Relaxed surfaces of RaTi2O5 (Pnma)

Miller indices refer to the conventional cell with roughly a = 10.4 Å, b = 3.9 Å, c = 10.9 Å. A slab's termination, or an adsorbate's site, needn't be the most stable one. Unless it was free, the lattice is the bulk crystal's, which may come from another functional.

A (001) slab (20 O, 4 Ra and 8 Ti atoms), relaxed in r2SCAN:
32
Lattice="3.9484 0 0 0 10.4145 0 0 0 26.4092" pbc="T T F"
O 2.961 7.533 8.207
Ra 0.987 5.659 8.418
O 2.961 3.623 8.537
O 2.961 0.272 8.651
Ti 2.961 2.023 9.305
Ti 2.961 8.933 9.27
O 0.987 2.03 9.703
O 0.987 8.779 9.659
O 0.987 6.255 11.072
O 2.961 8.36 11.222
O 2.961 2.034 11.277
Ti 0.987 8.001 11.393
Ti 0.987 1.675 11.565
O 0.987 0.019 12.078
Ra 2.961 4.749 12.521
O 0.987 2.799 13.058
O 0.987 8.007 13.351
Ra 2.961 9.956 13.888
O 0.987 5.226 14.331
Ti 0.987 6.883 14.844
Ti 0.987 2.794 15.016
O 2.961 7.241 15.133
O 2.961 3.153 15.187
O 0.987 1.048 15.337
O 0.987 7.238 16.706
O 0.987 3.572 16.75
Ti 2.961 3.726 17.139
Ti 2.961 7.23 17.104
O 2.961 5.479 17.758
O 2.961 8.83 17.872
Ra 0.987 0.451 17.991
O 2.961 2.326 18.202

A (010) slab (60 O, 12 Ra and 24 Ti atoms), relaxed in r2SCAN:
96
Lattice="10.4145 0 0 0 11.0397 0 0 0 25.791" pbc="T T F"
O 6.417 6.201 7.838
O 10.211 6.965 7.833
O 5.004 9.594 7.833
O 1.209 10.358 7.838
Ra 0.716 1.982 7.883
Ra 5.923 3.538 7.883
O 2.629 7.984 7.921
O 7.836 8.576 7.921
O 7.248 0.74 7.995
O 2.041 4.78 7.995
O 3.382 0.797 8.06
O 8.589 4.723 8.06
Ti 8.094 6.591 8.123
Ti 2.886 9.969 8.123
Ti 1.485 6.559 8.164
Ti 6.693 10.001 8.164
Ra 4.765 7.441 9.728
Ra 9.972 9.119 9.728
O 9.377 0.82 9.803
O 4.169 4.7 9.803
Ti 3.7 1.075 9.888
Ti 7.648 1.093 9.875
O 5.336 1.684 9.901
O 2.476 2.506 9.917
O 7.683 3.014 9.917
O 0.129 3.835 9.901
Ti 2.441 4.427 9.875
Ti 8.907 4.445 9.888
O 1.747 6.349 9.995
O 8.34 6.435 9.964
O 3.133 10.125 9.964
O 6.954 10.21 9.995
O 3.39 0.775 11.89
O 7.34 0.846 11.893
Ra 0.5 1.937 11.911
Ra 5.707 3.583 11.911
O 2.133 4.674 11.893
O 8.597 4.745 11.89
O 6.277 6.345 11.869
O 10.294 7.139 11.94
O 2.731 7.987 11.926
O 7.938 8.573 11.926
O 5.086 9.421 11.94
O 1.069 10.214 11.869
Ti 1.524 6.573 11.981
Ti 7.988 6.642 11.952
Ti 2.781 9.917 11.952
Ti 6.731 9.986 11.981
Ti 3.683 1.053 13.81
Ti 7.634 1.122 13.839
Ti 2.426 4.398 13.839
Ti 8.89 4.467 13.81
O 9.345 0.825 13.922
O 5.328 1.619 13.851
O 2.476 2.467 13.865
O 7.683 3.053 13.865
O 0.121 3.901 13.851
O 4.138 4.695 13.922
O 1.817 6.295 13.901
O 8.282 6.365 13.898
Ra 4.708 7.457 13.88
Ra 9.915 9.102 13.88
O 3.075 10.194 13.898
O 7.025 10.264 13.901
O 3.461 0.829 15.796
O 7.282 0.915 15.827
O 2.075 4.605 15.827
O 8.668 4.691 15.796
Ti 1.508 6.595 15.903
Ti 7.974 6.613 15.916
O 10.286 7.204 15.89
O 2.731 8.026 15.874
O 7.938 8.534 15.874
O 5.078 9.355 15.89
Ti 2.767 9.947 15.916
Ti 6.715 9.965 15.903
O 6.245 6.34 15.988
O 1.038 10.219 15.988
Ra 0.442 1.921 16.063
Ra 5.65 3.599 16.063
Ti 3.722 1.039 17.627
Ti 8.929 4.481 17.627
Ti 7.528 1.071 17.668
Ti 2.321 4.449 17.668
O 1.826 6.317 17.731
O 7.033 10.242 17.731
O 8.374 6.26 17.796
O 3.166 10.3 17.796
O 2.578 2.464 17.87
O 7.785 3.056 17.87
Ra 4.492 7.502 17.908
Ra 9.699 9.057 17.908
O 9.205 0.681 17.953
O 5.411 1.445 17.958
O 0.204 4.074 17.958
O 3.998 4.838 17.953

A (011) slab (60 O, 12 Ra and 24 Ti atoms), relaxed in r2SCAN:
96
Lattice="10.4145 0 0 0 11.7245 0 0 0 26.8879" pbc="T T F"
O 7.76 5.086 7.836
O 7.861 10.948 7.836
O 0.372 5.284 8.049
O 4.835 11.146 8.049
O 3.676 5.825 8.224
O 1.531 11.688 8.224
Ti 6.583 0.023 8.596
Ti 9.039 5.885 8.596
Ti 3.199 0.152 8.69
Ti 2.009 6.014 8.69
O 7.064 1.752 9.131
O 8.558 7.614 9.131
O 3.397 1.858 9.232
O 1.81 7.72 9.232
Ra 0.584 2.668 9.308
Ra 4.624 8.531 9.308
Ra 5.714 4.247 9.456
Ra 9.907 10.109 9.456
O 1.902 5.406 10.447
O 8.772 5.389 10.387
O 3.306 11.268 10.447
O 6.849 11.251 10.387
O 9.312 1.047 10.706
O 6.31 6.91 10.706
Ti 7.597 1.383 10.938
Ti 8.024 7.245 10.938
Ti 3.687 1.387 11.171
Ti 1.521 7.249 11.171
O 5.312 1.939 11.309
O 10.31 7.802 11.309
O 2.385 2.654 11.555
O 7.698 3.175 11.607
O 2.822 8.516 11.555
O 7.924 9.037 11.607
O 0.116 3.917 11.971
O 5.091 9.779 11.971
Ti 8.893 4.493 12.118
O 4.074 4.75 12.108
Ti 6.729 10.355 12.118
O 1.133 10.612 12.108
Ti 2.364 4.467 12.216
Ti 2.843 10.329 12.216
O 3.385 0.431 12.845
O 7.345 0.435 12.752
O 1.823 6.293 12.845
O 8.277 6.297 12.752
Ra 0.466 1.39 13.158
Ra 4.742 7.252 13.158
Ra 5.673 3.143 13.73
Ra 9.949 9.005 13.73
O 8.592 4.102 14.043
O 7.03 9.964 14.043
O 2.138 4.098 14.135
O 3.069 9.96 14.135
Ti 7.571 0.066 14.672
Ti 8.051 5.928 14.672
Ti 3.686 0.039 14.769
O 6.341 5.645 14.78
Ti 1.522 5.902 14.769
O 9.281 11.507 14.78
O 5.324 0.616 14.917
O 10.298 6.478 14.917
O 2.491 1.357 15.281
O 7.592 1.879 15.333
O 2.716 7.22 15.281
O 8.03 7.741 15.333
O 0.105 2.593 15.579
O 5.102 8.455 15.579
Ti 8.894 3.146 15.717
Ti 6.728 9.008 15.717
Ti 2.39 3.15 15.95
Ti 2.817 9.012 15.95
O 4.104 3.485 16.182
O 1.103 9.348 16.182
O 8.513 4.989 16.441
O 7.109 10.851 16.441
O 1.642 5.006 16.501
O 3.565 10.868 16.501
Ra 0.507 0.285 17.432
Ra 4.7 6.148 17.432
Ra 5.791 1.864 17.579
Ra 9.831 7.727 17.579
O 8.604 2.675 17.656
O 7.018 8.537 17.656
O 1.857 2.781 17.757
O 3.351 8.643 17.757
Ti 8.406 4.381 18.198
Ti 7.216 10.243 18.198
Ti 1.376 4.51 18.291
Ti 3.831 10.372 18.291
O 6.738 4.569 18.664
O 8.884 10.432 18.664
O 10.042 5.111 18.838
O 5.58 10.973 18.838
O 2.654 5.309 19.052
O 2.553 11.171 19.052

A (100) slab (40 O, 8 Ra and 16 Ti atoms), relaxed in r2SCAN:
64
Lattice="3.9484 0 0 0 11.0397 0 0 0 37.7527" pbc="T T F"
Ra 2.961 2.082 8.4
O 0.987 3.858 8.396
O 0.987 0.835 9.538
Ti 0.987 4.52 10.021
O 2.961 4.786 10.208
O 0.987 6.396 10.583
Ti 2.961 6.642 11.02
O 2.961 8.483 11.039
O 0.987 3.058 11.161
Ti 0.987 1.044 11.281
O 2.961 0.888 11.539
O 0.987 10.285 11.924
Ti 2.961 9.969 12.098
O 2.961 6.249 12.696
Ra 2.961 3.519 13.197
O 0.987 1.599 13.548
O 2.961 9.447 13.766
Ra 0.987 7.523 14.19
O 0.987 4.724 14.749
Ti 0.987 1.031 15.197
O 2.961 0.793 15.476
O 0.987 10.172 15.751
Ti 2.961 9.951 16.092
O 2.961 8.01 16.177
O 0.987 2.476 16.375
Ti 0.987 4.426 16.454
O 2.961 4.648 16.802
O 0.987 6.312 17.059
Ti 2.961 6.554 17.344
O 2.961 10.258 17.801
Ra 2.961 1.976 18.378
O 0.987 3.926 18.764
O 2.961 7.113 18.989
Ra 0.987 9.064 19.375
O 0.987 0.781 19.952
Ti 0.987 4.486 20.409
O 2.961 4.728 20.694
O 0.987 6.392 20.951
Ti 2.961 6.614 21.298
O 2.961 8.564 21.378
O 0.987 3.029 21.576
Ti 0.987 1.089 21.66
O 2.961 0.867 22.002
O 0.987 10.247 22.277
Ti 2.961 10.009 22.556
O 2.961 6.315 23.004
Ra 2.961 3.517 23.563
O 0.987 1.593 23.986
O 2.961 9.441 24.204
Ra 0.987 7.521 24.556
O 0.987 4.791 25.057
Ti 0.987 1.071 25.654
O 2.961 0.755 25.829
O 0.987 10.152 26.214
Ti 2.961 9.996 26.471
O 2.961 7.982 26.591
O 0.987 2.557 26.714
Ti 0.987 4.398 26.733
O 2.961 4.644 27.169
O 0.987 6.254 27.545
Ti 2.961 6.519 27.731
O 2.961 10.205 28.215
O 2.961 7.181 29.357
Ra 0.987 8.958 29.352

A (110) slab (60 O, 12 Ra and 24 Ti atoms), relaxed in r2SCAN:
96
Lattice="11.1379 0 0 0 11.0397 0 0 0 27.0737" pbc="T T F"
O 7.492 9.594 7.876
Ra 8.167 3.52 8.24
O 8.463 6.247 8.321
O 3.512 5.984 8.639
O 4.022 2.534 8.664
Ti 8.863 10.01 8.768
O 9.412 0.813 8.875
O 9.972 8.522 8.925
Ti 4.196 4.372 9.144
Ti 9.937 6.589 9.17
Ra 6.126 7.672 9.219
O 4.658 10.399 9.173
O 10.425 4.701 9.303
O 5.891 4.675 9.394
Ti 5.042 1.123 9.481
O 6.705 1.636 9.691
O 0.943 6.89 9.656
Ra 1.417 1.996 9.932
Ti 2.511 6.5 10.241
O 2.075 10.474 10.285
O 3.5 8.048 10.63
O 8.364 10.203 10.578
Ti 8.972 1.079 10.741
O 3.142 4.511 10.667
O 8.947 3.012 10.759
Ti 3.658 9.985 10.752
O 9.54 6.423 10.989
O 4.262 0.969 11.136
Ti 10.088 4.46 11.16
O 10.554 0.819 11.409
Ra 0.038 9.055 11.371
O 5.819 9.422 11.579
O 0.488 3.859 11.724
Ra 6.425 3.526 11.934
O 6.921 6.326 11.99
O 2.082 6.262 12.252
Ti 7.321 9.985 12.262
O 7.84 0.862 12.429
O 2.605 2.444 12.63
Ti 2.597 4.379 12.629
Ti 8.478 6.631 12.679
O 8.434 8.55 12.686
O 3.327 10.194 12.797
O 9.098 4.739 12.897
Ti 3.752 1.051 13.095
O 4.193 4.665 13.236
Ra 4.731 7.458 13.233
O 10.725 7.143 13.405
O 5.282 1.624 13.668
Ra 0.138 1.938 13.84
O 0.676 10.185 13.837
Ti 1.117 6.571 13.978
O 6.909 10.259 14.177
O 1.542 4.674 14.277
Ti 7.529 1.112 14.395
O 7.573 3.03 14.388
O 2.265 7.963 14.444
Ti 2.273 9.898 14.445
O 8.167 6.382 14.645
O 2.787 0.742 14.822
Ti 8.686 4.465 14.811
O 9.086 0.806 15.083
Ra 9.582 9.046 15.14
O 4.381 9.378 15.349
O 10.188 3.902 15.494
Ra 4.831 3.535 15.702
O 5.453 6.339 15.664
O 0.607 6.488 15.938
Ti 5.919 9.98 15.914
O 6.467 0.903 16.085
Ti 1.211 4.465 16.321
Ti 7.035 6.599 16.333
O 7.06 8.532 16.315
O 1.369 2.528 16.444
O 1.727 10.03 16.406
O 7.643 4.683 16.496
Ti 2.358 0.98 16.833
O 2.794 4.954 16.789
Ra 3.453 7.516 17.142
O 3.926 1.37 17.418
O 9.302 7.156 17.382
Ti 10.965 6.643 17.592
O 10.116 10.195 17.679
O 5.582 10.221 17.77
Ti 6.07 1.07 17.903
Ra 9.881 2.152 17.855
O 0.211 4.879 17.9
Ti 0.673 9.892 17.929
O 6.035 3.002 18.149
O 6.595 6.333 18.198
Ti 7.144 4.49 18.306
O 1.357 0.465 18.435
O 0.847 8.054 18.41
O 7.544 0.727 18.753
Ra 7.84 9.04 18.834
O 8.515 4.074 19.197
